Relaxed structures: amorphous Fe71B22Zr7

A learned potential made each cell by melting and quenching, and DFT then relaxed it at 0 K.

A cell of the glass, with its volume free (22 B, 71 Fe and 7 Zr atoms), relaxed in r2SCAN:
100
Lattice="10.3525 0 0 0 10.3525 0 0 0 10.3525" pbc="T T T"
Fe 1.566 6.931 0.049
Fe 2.04 0.515 0.435
B 8.003 4.387 0.356
Fe 6.98 6.168 0.445
Fe 7.809 8.593 0.351
B 4.932 6.42 0.487
B 4.193 0.854 0.7
Zr 9.553 6.508 0.806
Fe 5.647 4.144 0.866
Fe 5.995 10.109 0.961
Fe 7.619 2.5 1.051
Fe 9.832 3.736 1.051
Fe 10.007 1.207 1.16
Fe 1.502 4.786 1.19
Fe 3.49 2.768 1.297
Fe 3.789 9.192 1.29
B 5.545 1.875 1.429
B 5.9 7.89 1.357
Fe 3.362 6.992 1.892
Fe 1.321 8.599 1.896
Fe 9.371 9.316 2.037
B 1.267 6.464 2.246
B 7.305 9.167 2.242
Fe 1.155 2.732 2.53
Fe 5.505 6.131 2.574
Fe 2.009 0.494 2.738
B 9.366 2.582 2.667
Fe 7.606 7.245 2.778
Fe 4.399 0.809 2.899
Zr 7.943 4.556 2.905
Zr 7.278 1.133 3.157
Fe 5.301 3.205 3.181
Fe 5.565 8.866 3.3
Zr 3.199 4.748 3.363
Fe 10.009 0.821 3.528
B 2.918 2.249 3.519
Fe 0.379 4.889 3.543
Fe 9.955 7.216 3.484
Fe 3.226 9.139 3.844
Fe 1.953 7.12 4.025
Fe 8.234 9.107 4.218
Fe 0.629 9.216 4.419
B 1.665 3.094 4.543
Fe 4.323 7.029 4.52
B 5.194 1.673 4.553
Fe 6.131 5.173 4.678
Fe 9.737 2.986 4.788
Fe 1.652 1.012 4.992
Fe 8.552 6.266 5.22
Fe 6.23 10.335 5.243
Fe 6.563 7.677 5.317
Fe 6.668 2.649 5.447
Fe 3.645 2.905 5.383
B 8.1 4.208 5.434
B 4.775 8.832 5.501
Fe 8.885 0.719 5.667
B 2.835 6.277 5.744
Fe 0.581 6.615 5.919
Fe 1.74 4.558 5.959
Fe 4.34 4.935 6.217
Fe 9.464 8.495 6.193
B 7.637 9.349 6.384
Zr 2.471 8.604 6.492
B 0.542 10.202 6.473
Zr 4.118 0.774 6.664
Fe 9.684 4.757 6.823
Fe 6.869 4.892 6.933
Fe 8.325 2.805 7.145
Fe 4.754 7.077 7.07
Zr 0.951 2.338 7.233
Fe 5.827 9.128 7.386
Fe 5.36 3.026 7.457
Fe 7.461 7.057 7.518
Fe 6.982 0.867 7.557
B 0.293 9.038 7.824
Fe 9.571 0.515 7.94
Fe 2.376 6.196 7.854
Fe 3.084 3.938 8.03
Fe 10.137 7.031 8.319
Fe 8.32 8.983 8.445
Fe 1.781 0.033 8.463
B 1.54 8.173 8.736
Fe 5.326 5.476 8.813
Fe 8.432 5.335 8.862
Fe 0.708 4.824 9.049
Fe 6.948 3.49 9.15
Fe 3.366 1.89 9.184
Fe 9.352 2.875 9.325
Fe 4.201 9.867 9.291
B 6.483 9.948 9.268
B 4.707 3.492 9.409
Fe 3.623 7.444 9.44
Fe 5.855 7.958 9.548
B 0.266 1.119 9.552
Fe 5.714 1.572 9.668
Fe 8.207 0.707 9.947
Fe 0.017 9.289 10.034
Fe 1.406 2.808 10.146
B 2.24 8.955 10.133
Fe 3.382 4.994 10.244

A cell of the glass, with its volume free (22 B, 71 Fe and 7 Zr atoms), relaxed in r2SCAN:
100
Lattice="10.3376 0 0 0 10.3376 0 0 0 10.3376" pbc="T T T"
Fe 0.194 0.296 0.078
B 7.074 4.817 0.148
Fe 6.547 6.822 0.282
B 4.837 8.36 0.321
Zr 2.491 4.298 0.409
Fe 4.661 2.581 0.541
Zr 2.304 8.747 0.698
Fe 6.713 9.149 0.724
Fe 6.598 1.175 0.812
B 9.517 2.297 0.811
Fe 0.883 6.415 0.799
Zr 9.282 8.254 1.088
Fe 10.14 4.3 1.332
Fe 7.711 3.214 1.553
Fe 8.648 0.502 1.743
Fe 0.956 2.181 1.711
Fe 8.188 5.669 1.811
B 2.189 0.556 1.879
B 3.033 2.146 1.938
Zr 5.265 4.999 1.931
Zr 4.601 0.21 2.174
B 7.128 7.499 2.153
B 5.854 2.541 2.252
Fe 4.978 7.732 2.29
Fe 2.868 6.519 2.45
Fe 0.42 10.003 2.668
Fe 2.543 4.08 2.953
B 0.981 7.94 3.023
Fe 9.315 2.365 3.086
B 0.557 3.737 3.177
Fe 0.669 5.858 3.156
Fe 7.055 9.362 3.195
Fe 2.695 9.276 3.424
Fe 6.914 1.424 3.525
Fe 9.068 7.756 3.565
Fe 4.468 2.779 3.665
Fe 6.773 3.835 3.797
Fe 8.98 4.868 3.933
Fe 6.927 6.625 3.978
Zr 2.043 1.428 4.194
Fe 9.052 0.282 4.494
Fe 4.793 5.894 4.514
Fe 5.129 8.457 4.632
Fe 2.53 7.41 4.655
Fe 4.745 0.5 4.874
Fe 0.194 3.028 5.049
Fe 0.755 9.26 5.007
B 5.175 3.948 5.145
B 6.897 0.166 5.174
Fe 0.124 7.026 5.248
Fe 8.291 2.513 5.427
B 8.466 6.501 5.356
Zr 2.406 4.984 5.485
Fe 7.947 8.653 5.509
Fe 6.034 2.162 6.039
Fe 7.323 4.801 6.023
Fe 3.71 2.693 6.144
Fe 9.929 4.948 6.216
Fe 3.046 9.457 6.151
Fe 0.264 0.952 6.482
Fe 6.454 7.047 6.525
Fe 4.085 7.171 6.498
B 2.291 1.094 6.635
Fe 5.749 9.666 6.831
Fe 1.505 3.141 7.001
Fe 5.068 4.754 6.992
Fe 8.005 0.575 7.08
Fe 9.787 9.123 7.072
Fe 1.526 7.376 7.168
Fe 8.959 6.861 7.365
Fe 9.468 2.841 7.514
B 7.649 8.65 7.588
Fe 4.021 0.888 7.737
B 5.1 2.811 7.839
Fe 7.146 3.264 7.914
B 8.791 4.807 7.929
Fe 3.1 5.591 8.166
B 2.08 1.62 8.285
B 4.998 6.443 8.321
B 9.799 0.647 8.391
Fe 1.515 10.012 8.384
Fe 7.057 5.783 8.515
Fe 3.479 8.287 8.525
Fe 3.266 3.235 8.566
Fe 0.595 5.041 8.552
Fe 6.175 1.209 8.711
Fe 5.93 8.26 8.786
Fe 0.249 7.987 9.133
B 7.957 7.716 9.156
Fe 8.311 9.727 9.302
Fe 0.553 2.559 9.443
Fe 5.193 4.521 9.448
B 1.939 6.745 9.353
Fe 8.394 1.643 9.586
Fe 8.749 3.874 9.773
Fe 9.086 6.103 9.83
Fe 4.592 10.197 9.777
B 6.686 3.076 10.02
Fe 2.684 1.255 10.263
Fe 3.962 6.588 10.313

A cell of the glass, with its volume free (22 B, 71 Fe and 7 Zr atoms), relaxed in r2SCAN:
100
Lattice="10.3628 0 0 0 10.3628 0 0 0 10.3628" pbc="T T T"
Fe 6.926 10.169 0.135
Fe 8.347 2.02 0.22
Fe 1.306 10.217 0.208
Fe 9.365 10.333 0.417
Fe 3.67 0.895 0.564
Fe 8.088 6.302 0.561
Fe 5.951 1.948 0.653
Fe 1.758 7.875 0.71
B 10.13 8.455 0.702
B 0.095 1.958 0.822
Fe 1.818 5.292 0.782
Fe 6.039 8.138 0.785
Fe 6.41 4.26 1.362
Fe 4.162 6.341 1.609
B 6.254 6.284 1.7
Zr 3.828 3.482 1.76
B 7.789 0.621 1.862
Fe 8.282 8.731 1.964
Fe 1.845 1.288 2.107
Zr 3.426 9.117 2.094
Fe 0.942 3.44 2.248
Zr 8.734 3.768 2.265
Fe 5.927 10.253 2.27
Zr 10.292 6.511 2.401
Fe 9.655 1.087 2.52
B 2.344 6.909 2.478
Fe 0.335 9.331 2.553
Fe 7.805 6.116 3.05
Fe 6.677 2.048 3.166
Fe 4.169 1.122 3.298
Fe 2.098 5.13 3.413
Fe 5.718 5.054 3.37
Zr 6.069 7.921 3.622
B 0.68 1.925 3.939
Fe 7.87 10.168 4.016
Fe 2.074 0.333 4.222
Fe 2.573 2.772 4.208
B 3.874 4.537 4.17
Fe 3.659 6.714 4.163
Fe 1.598 8.223 4.226
B 5.719 0.247 4.405
B 9.107 5.656 4.461
Fe 9.037 1.998 4.554
Fe 5.075 2.992 4.604
Fe 0.276 3.976 4.62
Fe 9.192 7.922 4.599
Fe 7.572 4.058 4.852
Fe 3.947 9.247 4.867
Fe 10.174 10.174 5.054
Fe 0.69 6.316 5.327
Fe 5.313 5.391 5.628
Fe 6.905 1.405 5.841
B 4.852 7.519 5.771
B 9.316 3.355 5.997
Fe 7.258 6.795 5.954
Fe 6.056 9.26 5.982
B 0.492 8.341 6.112
Fe 1.12 1.793 6.164
Fe 2.658 7.333 6.278
Zr 4.131 1.257 6.397
B 5.954 3.275 6.383
Fe 9.311 5.32 6.432
Fe 1.99 9.724 6.361
Zr 2.878 4.4 6.506
Fe 8.269 9.212 6.65
Fe 9.091 1.486 6.891
Fe 7.762 3.834 7.281
B 6.244 0.168 7.523
Fe 9.693 7.373 7.49
Fe 4.037 8.915 7.555
Fe 0.097 3.538 7.69
Fe 5.024 6.658 7.653
Fe 0.033 9.89 7.768
B 1.994 2.442 8.034
Fe 5.554 4.437 8.011
Fe 1.117 5.722 8.107
B 3.049 6.669 8.138
Fe 6.432 2.13 8.405
Fe 7.591 6.343 8.358
Fe 2.412 0.515 8.5
B 9.379 5.254 8.534
Fe 1.692 8.319 8.508
Fe 6.409 8.521 8.504
Fe 8.079 0.353 8.597
B 8.663 2.546 8.674
B 1.897 3.963 8.811
Fe 0.093 1.55 9.072
Fe 3.939 2.569 9.11
Fe 4.952 0.122 9.17
Fe 3.575 5.008 9.433
B 2.183 6.611 9.63
Fe 8.591 8.383 9.566
Fe 7.614 4.134 9.684
Fe 4.055 7.661 9.788
B 3.091 9.431 9.815
B 5.439 3.761 9.945
Fe 10.314 6.676 9.907
Fe 5.777 5.943 9.995
Fe 10.112 3.983 10.137
Fe 1.888 2.629 10.341
